Relaxed structures: Fd-3m ZrMo2(110) on Im-3m Cr(110)

1 cell of ZrMo2(110) on 3 of Cr(110), with [1-10] along [1-11]; the film is strained by −4.7% and −4.7% in the plane and +4.6% along its normal. The learned potential PET-MAD placed the film on the substrate, for up to three pairs of terminations. DFT then relaxed up to 6 Å on each side of the interface, with the rest of the substrate held and the rest of the film rigid, and the same atoms of each slab alone.

The interface (36 Cr, 20 Mo and 10 Zr atoms), relaxed in r2SCAN+rVV10:
66
Lattice="2.9508 4.173 0 -5.9016 4.173 0 0 0 38.4" pbc="T T F"
Cr -2.951 2.086 6.981
Cr 0 2.087 6.981
Cr -4.426 4.173 6.981
Cr -1.475 4.173 6.981
Cr 1.475 4.173 6.981
Cr -2.951 6.26 6.981
Cr 0 0 9.067
Cr -1.475 2.087 9.067
Cr 1.475 2.087 9.067
Cr -2.951 4.173 9.067
Cr 0 4.173 9.067
Cr -1.475 6.26 9.067
Cr -2.951 2.086 11.154
Cr 0 2.087 11.154
Cr -4.426 4.173 11.154
Cr -1.475 4.173 11.154
Cr 1.475 4.173 11.154
Cr -2.951 6.26 11.154
Cr 0 0 13.242
Cr -1.475 2.086 13.235
Cr 1.475 2.087 13.239
Cr -2.947 4.167 13.234
Cr -0.004 4.178 13.234
Cr -1.476 6.259 13.235
Cr 0.002 2.109 15.312
Cr -4.422 4.167 15.316
Cr -1.476 4.173 15.331
Cr 1.47 4.179 15.317
Cr -2.954 6.237 15.311
Cr 0 6.259 15.315
Cr -1.551 2.111 17.346
Cr -1.401 6.238 17.345
Cr -2.951 8.344 17.334
Cr 1.475 2.087 17.354
Cr -2.97 4.145 17.519
Cr 0.019 4.199 17.524
Mo -0.219 1.93 19.212
Mo -2.732 6.395 19.213
Mo -1.476 4.163 20.187
Mo -0.001 6.25 20.166
Zr 1.426 3.741 20.559
Zr -4.378 4.587 20.559
Mo -0.754 2.097 21.831
Mo -2.198 6.23 21.832
Zr -2.933 3.626 23.202
Zr -0.02 4.701 23.202
Mo -4.427 6.25 23.248
Mo -2.952 8.336 23.269
Mo -0.738 2.076 24.648
Mo -2.215 6.251 24.65
Zr 1.473 3.641 26.051
Mo -1.477 4.163 26.051
Zr -4.428 4.684 26.052
Mo -0.002 6.25 26.051
Mo -0.729 2.07 27.446
Mo -2.222 6.256 27.448
Zr -2.939 3.634 28.815
Zr -0.013 4.693 28.816
Mo -4.429 6.248 28.841
Mo -2.951 8.332 28.842
Mo -0.76 2.093 30.294
Mo -2.183 6.231 30.303
Zr 1.43 3.671 31.506
Zr -4.385 4.656 31.511
Mo -2.939 2.084 31.573
Mo -1.472 4.169 31.571

The strained slab of Fd-3m ZrMo2(110) alone (20 Mo and 10 Zr atoms), relaxed in r2SCAN+rVV10:
30
Lattice="2.9508 4.173 0 -5.9016 4.173 0 0 0 25.6" pbc="T T F"
Mo -0.63 1.993 6.65
Mo -2.336 6.329 6.65
Mo -1.484 4.159 7.778
Mo -0.009 6.246 7.778
Zr 1.46 3.643 7.851
Zr -4.428 4.676 7.851
Mo -0.735 2.064 9.229
Mo -2.234 6.254 9.229
Zr -2.951 3.632 10.598
Zr -0.017 4.686 10.598
Mo -4.435 6.245 10.636
Mo -2.959 8.332 10.636
Mo -0.746 2.072 12.03
Mo -2.222 6.246 12.031
Zr 1.466 3.637 13.433
Mo -1.485 4.159 13.432
Zr -4.435 4.68 13.433
Mo -0.01 6.245 13.432
Mo -0.736 2.066 14.828
Mo -2.23 6.252 14.83
Mo 1.465 2.07 16.223
Zr -2.946 3.63 16.197
Zr -0.02 4.689 16.197
Mo -2.958 8.328 16.223
Mo -0.768 2.089 17.676
Mo -2.191 6.227 17.685
Zr 1.422 3.667 18.887
Zr -4.393 4.652 18.892
Mo -1.48 4.165 18.952
Mo 0.004 6.253 18.954

The interface (36 Cr, 20 Mo and 10 Zr atoms), relaxed in r2SCAN+rVV10:
66
Lattice="2.9508 4.173 0 -5.9016 4.173 0 0 0 38.4" pbc="T T F"
Cr -2.951 2.086 6.671
Cr 0 2.087 6.671
Cr -4.426 4.173 6.671
Cr -1.475 4.173 6.671
Cr 1.475 4.173 6.671
Cr -2.951 6.26 6.671
Cr 0 0 8.758
Cr -1.475 2.087 8.758
Cr 1.475 2.087 8.758
Cr -2.951 4.173 8.758
Cr 0 4.173 8.758
Cr -1.475 6.26 8.758
Cr -2.951 2.086 10.844
Cr 0 2.087 10.844
Cr -4.426 4.173 10.844
Cr -1.475 4.173 10.844
Cr 1.475 4.173 10.844
Cr -2.951 6.26 10.844
Cr -0.005 0.008 12.927
Cr -1.478 2.085 12.92
Cr 1.476 2.088 12.92
Cr -2.951 4.173 12.925
Cr 0.004 4.165 12.926
Cr -1.476 6.26 12.92
Cr -0.002 2.087 15.026
Cr -4.429 4.185 14.993
Cr -1.475 4.162 14.993
Cr 1.474 4.173 15.018
Cr -0.003 6.233 14.988
Cr -2.951 6.286 14.988
Cr -2.954 4.173 16.995
Cr -1.478 6.259 17.014
Cr -1.487 2.053 17.054
Cr 1.48 2.122 17.054
Cr -5.82 4.174 17.238
Cr -0.085 4.173 17.233
Mo 1.467 4.176 19.34
Mo -0.009 2.09 19.38
Zr -2.927 2.606 19.481
Zr -2.995 5.745 19.481
Mo -5.172 4.153 20.741
Mo -0.753 4.199 20.74
Zr -1.476 1.562 22.189
Zr 1.45 2.616 22.189
Mo -2.964 4.176 22.198
Mo -1.488 6.262 22.193
Mo -5.178 4.177 23.609
Mo -0.75 4.173 23.608
Mo -0.014 2.089 25.026
Zr -2.964 2.61 25.027
Mo 1.462 4.176 25.026
Zr -2.965 5.74 25.026
Mo -5.177 4.177 26.43
Mo -0.75 4.175 26.429
Zr -1.49 1.57 27.828
Zr 1.465 2.609 27.831
Mo -2.964 4.176 27.809
Mo -1.487 6.262 27.809
Mo -5.165 4.168 29.193
Mo -0.761 4.186 29.194
Mo -0.01 2.085 30.627
Zr -2.967 2.619 30.574
Mo 1.46 4.175 30.631
Zr -2.955 5.739 30.57
Mo -5.121 4.141 31.816
Mo -0.798 4.214 31.814

The strained slab of Fd-3m ZrMo2(110) alone (20 Mo and 10 Zr atoms), relaxed in r2SCAN+rVV10:
30
Lattice="2.9508 4.173 0 -5.9016 4.173 0 0 0 25.6" pbc="T T F"
Mo -0.018 2.025 6.55
Mo 1.394 4.156 6.551
Zr -2.911 2.579 6.661
Zr -3.02 5.786 6.661
Mo -5.169 4.159 7.915
Mo -0.777 4.184 7.915
Zr -1.478 1.55 9.321
Zr 1.433 2.621 9.321
Mo -2.963 4.178 9.351
Mo -1.496 6.27 9.351
Mo -5.183 4.176 10.774
Mo -0.757 4.176 10.773
Mo -0.019 2.09 12.188
Zr -2.97 2.611 12.189
Mo 1.456 4.177 12.188
Zr -2.97 5.741 12.188
Mo -5.182 4.178 13.592
Mo -0.755 4.177 13.591
Zr -1.496 1.571 14.99
Zr 1.459 2.61 14.993
Mo -2.97 4.177 14.971
Mo -1.492 6.263 14.97
Mo -5.17 4.169 16.355
Mo -0.766 4.187 16.356
Zr -2.973 2.62 17.735
Zr -2.961 5.74 17.732
Mo -0.016 2.086 17.789
Mo 1.454 4.177 17.793
Mo -5.126 4.143 18.978
Mo -0.804 4.215 18.976

The interface (36 Cr, 20 Mo and 10 Zr atoms), relaxed in r2SCAN+rVV10:
66
Lattice="2.9508 4.173 0 -5.9016 4.173 0 0 0 38.4" pbc="T T F"
Cr -2.951 2.086 6.521
Cr 0 2.087 6.521
Cr -4.426 4.173 6.521
Cr -1.475 4.173 6.521
Cr 1.475 4.173 6.521
Cr -2.951 6.26 6.521
Cr 0 0 8.608
Cr -1.475 2.087 8.608
Cr 1.475 2.087 8.608
Cr -2.951 4.173 8.608
Cr 0 4.173 8.608
Cr -1.475 6.26 8.608
Cr -2.951 2.086 10.694
Cr 0 2.087 10.694
Cr -4.426 4.173 10.694
Cr -1.475 4.173 10.694
Cr 1.475 4.173 10.694
Cr -2.951 6.26 10.694
Cr -1.464 2.079 12.778
Cr -2.948 4.173 12.777
Cr 0.008 4.168 12.779
Cr -4.424 6.254 12.778
Cr -1.472 6.261 12.777
Cr -2.946 8.338 12.777
Cr -2.936 2.09 14.842
Cr -1.462 4.169 14.843
Cr 0.023 2.06 14.867
Cr 1.494 4.149 14.871
Cr -4.419 4.185 14.88
Cr -2.964 6.255 14.865
Cr -1.561 6.276 16.814
Cr -1.427 2.075 16.884
Cr 0.044 4.113 16.898
Cr -2.901 4.199 16.982
Cr -2.916 8.314 17.003
Cr 1.453 2.071 17.205
Mo -0.198 6.114 18.634
Mo -4.235 4.176 19.485
Mo -2.756 6.176 19.498
Zr 1.794 4.564 19.617
Zr -1.187 3.6 19.68
Mo 1.004 2.011 20.952
Mo -0.491 6.186 21.133
Mo -1.179 1.992 22.435
Mo 0.291 4.066 22.444
Zr -2.714 4.639 22.413
Zr -2.682 7.745 22.401
Mo 1.008 2.001 23.842
Mo -0.468 6.171 23.842
Zr -1.21 3.568 25.259
Mo -4.161 4.09 25.259
Zr 1.741 4.611 25.259
Mo -2.685 6.177 25.259
Mo 1.003 2.006 26.657
Mo -0.472 6.176 26.66
Mo -1.178 1.998 28.039
Mo 0.284 4.061 28.039
Zr -2.695 4.619 28.05
Zr -2.684 7.742 28.057
Mo -0.467 6.175 29.384
Mo 1.02 1.997 29.545
Zr -1.271 3.616 30.749
Mo -4.195 4.162 30.842
Zr 1.702 4.644 30.779
Mo -2.765 6.19 30.839
Mo -0.52 6.211 31.953

The strained slab of Fd-3m ZrMo2(110) alone (20 Mo and 10 Zr atoms), relaxed in r2SCAN+rVV10:
30
Lattice="2.9508 4.173 0 -5.9016 4.173 0 0 0 26.88" pbc="T T F"
Mo -0.48 6.181 6.66
Mo -4.172 4.117 7.801
Zr 1.734 4.615 7.832
Mo -2.717 6.176 7.801
Zr -1.245 3.592 7.872
Mo 1.014 1.994 9.1
Mo -0.436 6.149 9.266
Mo -1.18 1.989 10.612
Mo 0.287 4.064 10.612
Zr -2.701 4.621 10.589
Zr -2.68 7.736 10.58
Mo 1.008 1.998 12.016
Mo -0.476 6.177 12.025
Zr -1.204 3.562 13.44
Mo -4.155 4.084 13.44
Zr 1.747 4.605 13.44
Mo -2.679 6.17 13.44
Mo 1.009 2 14.838
Mo -0.466 6.17 14.841
Mo -1.172 1.991 16.22
Mo 0.29 4.055 16.22
Zr -2.689 4.612 16.231
Zr -2.678 7.736 16.238
Mo -0.461 6.168 17.565
Mo 1.026 1.99 17.726
Zr -1.265 3.61 18.93
Mo -4.189 4.156 19.023
Zr 1.708 4.638 18.96
Mo -2.76 6.184 19.02
Mo -0.514 6.205 20.134
